Relaxed structures from a DFT study of a free-standing (110) film of 8 cation layers cut from polar orthorhombic (Pca21) ZrO2; polar axis c, with 3 × (O added as a peroxide) on each face per 37 Å² cell

They can include metastable forms, forms that only their symmetry keeps from distorting, and reference structures, such as a clean host or a free molecule. Many lattices were held, and may come from another functional. Learned potentials proposed many of the starting structures, and made any amorphous part.

A film (38 O and 16 Zr atoms), relaxed in r2SCAN+rVV10:
54
Lattice="5.0847 0 0 0 7.3097 0 0 0 29.9" pbc="T T F"
O 1.472 1.039 6.987
O 2.03 4.728 7.334
O 2.405 1.532 8.03
O 4.601 5.947 8.122
O 4.533 4.501 8.183
Zr 1.266 3.329 8.616
O 2.076 5.356 8.661
Zr 1.085 7.272 8.665
O 0.004 1.718 9.035
O 2.833 3.183 9.929
Zr 3.805 5.181 10.074
O 2.433 7.222 10.365
Zr 3.771 1.475 10.516
O 0.388 4.039 10.541
O 5.006 6.901 10.581
O 0.015 1.754 12.034
O 3.015 4.802 11.99
Zr 1.255 0.012 12.262
O 2.519 1.891 12.273
Zr 1.295 3.628 12.341
O 0.543 5.54 12.904
O 3.081 7.059 13.372
Zr 3.816 1.735 13.922
Zr 3.812 5.262 13.989
O 0.027 3.386 14.084
O 0.514 0.58 14.206
O 2.563 3.586 14.244
O 3.056 1.205 15.71
O 0.02 5.51 15.673
O 2.569 5.71 15.831
Zr 1.271 3.833 15.928
Zr 1.273 0.05 15.994
O 0.538 2.037 16.543
O 3.09 3.556 17.008
Zr 3.838 5.466 17.575
O 5.059 7.206 17.643
Zr 3.795 1.772 17.652
O 2.555 0.03 17.883
O 0.481 4.299 17.924
O 2.462 2.195 19.334
Zr 1.225 0.316 19.397
O 2.943 5.047 19.378
O 4.973 1.883 19.549
Zr 1.266 3.921 19.843
O 0.299 5.911 19.987
O 2.555 0.065 20.864
Zr 3.624 1.826 21.244
O 4.627 3.74 21.267
Zr 3.818 5.771 21.304
O 1.997 4.601 21.736
O 2.07 3.156 21.794
O 4.958 0.263 21.874
O 4.581 4.376 22.59
O 4.002 0.718 22.913

A film (38 O and 16 Zr atoms), relaxed in r2SCAN+rVV10:
54
Lattice="5.0847 0 0 0 7.3097 0 0 0 29.6" pbc="T T F"
O 2.178 4.764 7.006
O 1.995 1.55 7.159
O 4.758 5.984 7.793
O 4.675 4.553 7.875
O 3.007 0.839 7.957
Zr 1.339 3.412 8.317
O 2.212 5.384 8.334
Zr 1.174 7.297 8.423
O 0.264 1.758 8.932
O 2.981 3.173 9.484
Zr 3.859 5.18 9.798
Zr 3.745 1.423 10.152
O 0.525 4.139 10.238
O 2.444 7.088 10.181
O 5.025 6.912 10.265
O 5.063 1.784 11.722
O 3.099 4.703 11.687
O 2.502 1.888 11.895
Zr 1.231 0.037 11.97
Zr 1.273 3.621 12.064
O 0.572 5.547 12.624
O 3.086 7.057 13.05
Zr 3.795 1.74 13.582
Zr 3.805 5.255 13.682
O 0.006 3.39 13.805
O 0.519 0.621 13.906
O 2.542 3.567 13.93
O 3.072 1.199 15.393
O 0.013 5.526 15.362
O 2.561 5.708 15.513
Zr 1.261 3.841 15.629
Zr 1.272 0.059 15.688
O 0.56 2.04 16.265
O 3.099 3.56 16.689
Zr 3.793 1.775 17.337
Zr 3.834 5.473 17.262
O 5.056 7.21 17.339
O 2.552 0.03 17.57
O 0.488 4.318 17.613
O 2.463 2.2 19.021
Zr 1.223 0.327 19.086
O 2.954 5.045 19.069
O 4.975 1.897 19.237
Zr 1.269 3.93 19.536
O 0.31 5.917 19.68
O 2.563 0.071 20.545
Zr 3.627 1.834 20.931
O 4.635 3.747 20.964
Zr 3.825 5.779 20.993
O 2.003 4.609 21.428
O 2.078 3.164 21.482
O 4.968 0.272 21.556
O 4.588 4.389 22.284
O 4.006 0.715 22.594

A film (38 O and 16 Zr atoms), relaxed in r2SCAN+rVV10:
54
Lattice="5.0847 0 0 0 7.3097 0 0 0 29.3" pbc="T T F"
O 2.184 4.757 7.004
O 2.001 1.544 7.163
O 4.764 5.98 7.798
O 4.681 4.549 7.874
O 3.013 0.835 7.962
Zr 1.346 3.408 8.317
O 2.218 5.379 8.331
Zr 1.179 7.294 8.429
O 0.271 1.754 8.939
O 2.989 3.169 9.482
Zr 3.865 5.175 9.795
Zr 3.749 1.417 10.156
O 0.532 4.138 10.239
O 2.448 7.082 10.183
O 5.029 6.909 10.271
O 5.067 1.785 11.727
O 3.106 4.693 11.687
O 2.506 1.887 11.893
Zr 1.235 0.035 11.975
Zr 1.274 3.615 12.067
O 0.582 5.543 12.632
O 3.109 7.056 13.026
Zr 3.799 1.734 13.583
Zr 3.8 5.25 13.671
O 0.003 3.394 13.813
O 0.537 0.626 13.913
O 2.54 3.555 13.932
O 3.08 1.165 15.387
O 5.082 5.546 15.369
O 2.546 5.707 15.485
Zr 1.258 3.85 15.629
Zr 1.258 0.057 15.716
O 0.567 2.045 16.272
O 3.127 3.558 16.665
Zr 3.816 5.485 17.231
Zr 3.778 1.755 17.324
O 5.049 7.214 17.407
O 2.526 0.005 17.572
O 0.566 4.409 17.612
O 2.487 2.191 19.027
Zr 1.207 0.375 19.143
O 4.99 2.021 19.116
O 3.079 4.958 19.061
Zr 1.324 3.926 19.504
O 0.45 5.932 19.817
O 2.818 0.035 20.356
Zr 3.723 1.806 20.868
O 4.764 3.72 20.971
Zr 3.89 5.692 20.981
O 0.473 0.955 21.332
O 2.14 4.553 21.426
O 2.225 3.12 21.499
O 4.547 0.246 22.134
O 4.732 4.346 22.296
